Relaxed crystal structures

BaNi2V2O8 (R-3), relaxed in r2SCAN+U:
{"group": "R-3", "cell": {"a": 5.021, "c": 22.636}, "sites": [["Ba", "3a", 0, 0, 0], ["Ni", "6c", 0, 0, 0.1694], ["V", "6c", 0, 0, 0.425], ["O", "6c", 0, 0, 0.3516], ["O", "18f", 0.3218, 0.3305, 0.1143]]}

BaNiTeO6 (P312), relaxed in r2SCAN+U:
{"group": "P312", "cell": {"a": 5.041, "c": 5.861}, "sites": [["Ba", "1a", 0, 0, 0], ["Ni", "1d", "1/3", "2/3", 0.5], ["Te", "1f", "2/3", "1/3", 0.5], ["O", "6l", 0.3774, 0.9923, 0.3169]]}

BaNi2Ge2O8 (P-1), relaxed in r2SCAN+U:
{"group": "P-1", "cell": {"a": 4.795, "b": 4.801, "c": 8.685, "alpha": 89.83, "beta": 74.43, "gamma": 62.46}, "sites": [["Ba", "1a", 0, 0, 0], ["Ni", "2i", 0.3328, 0.8304, 0.4975], ["Ge", "2i", 0.1524, 0.4177, 0.2931], ["O", "2i", 0.1025, 0.7903, 0.3646], ["O", "2i", 0.2416, 0.5654, 0.6349], ["O", "2i", 0.2788, 0.3552, 0.0881], ["O", "2i", 0.4519, 0.0974, 0.3655]]}

BaNi2Si2O8 (P-1), relaxed in r2SCAN+U:
{"group": "P-1", "cell": {"a": 4.695, "b": 4.699, "c": 8.538, "alpha": 89.74, "beta": 74.49, "gamma": 62.07}, "sites": [["Ba", "1a", 0, 0, 0], ["Ni", "2i", 0.3315, 0.8288, 0.4975], ["Si", "2i", 0.1522, 0.4174, 0.2935], ["O", "2i", 0.1058, 0.7708, 0.3615], ["O", "2i", 0.221, 0.5684, 0.6388], ["O", "2i", 0.2724, 0.3596, 0.0995], ["O", "2i", 0.4363, 0.1136, 0.3637]]}

BaNi2TeO8 (P1), relaxed in r2SCAN+U:
{"group": "P1", "cell": {"a": 5.73, "b": 5.82, "c": 5.834, "alpha": 90.91, "beta": 90.21, "gamma": 118.19}, "sites": [["Ba", "1a", 0, 0, 0], ["Ni", "1a", 0.5225, 0.0108, 0.5097], ["Ni", "1a", 0.5227, 0.517, 0.5115], ["Te", "1a", 0.0212, 0.5123, 0.5082], ["O", "1a", 0.2019, 0.8412, 0.6678], ["O", "1a", 0.2152, 0.3811, 0.688], ["O", "1a", 0.339, 0.6386, 0.3187], ["O", "1a", 0.3916, 0.1959, 0.3557], ["O", "1a", 0.6509, 0.8273, 0.6644], ["O", "1a", 0.708, 0.3913, 0.7014], ["O", "1a", 0.8236, 0.6378, 0.3256], ["O", "1a", 0.8406, 0.1846, 0.3462]]}

BaNi2TeO8 (C2/m), no spin, relaxed in r2SCAN+U:
{"group": "C2/m", "cell": {"a": 10.042, "b": 5.655, "c": 5.916, "beta": 87.55}, "sites": [["Ba", "2c", 0, 0, 0.5], ["Te", "2b", 0, 0.5, 0], ["Ni", "4e", 0.25, 0.25, 0], ["O", "4i", 0.1798, 0, 0.1686], ["O", "4i", 0.6677, 0, 0.1732], ["O", "8j", 0.9042, 0.2631, 0.1697]]}

BaNi(BO3)2 (R-3), relaxed in r2SCAN+U:
{"group": "R-3", "cell": {"a": 4.772, "c": 17.58}, "sites": [["Ba", "3a", 0, 0, 0], ["Ni", "3b", 0, 0, 0.5], ["B", "6c", 0, 0, 0.2207], ["O", "18f", 0.2516, 0.9389, 0.2282]]}

BaNi2Ge2O8 (P-1), relaxed in r2SCAN:
{"group": "P-1", "cell": {"a": 4.783, "b": 4.791, "c": 8.703, "alpha": 89.84, "beta": 74.51, "gamma": 62.45}, "sites": [["Ba", "1a", 0, 0, 0], ["Ni", "2i", 0.3331, 0.8307, 0.4976], ["Ge", "2i", 0.1513, 0.4187, 0.2939], ["O", "2i", 0.1018, 0.7922, 0.3655], ["O", "2i", 0.2438, 0.5645, 0.6337], ["O", "2i", 0.2779, 0.3559, 0.0894], ["O", "2i", 0.4518, 0.0972, 0.3664]]}
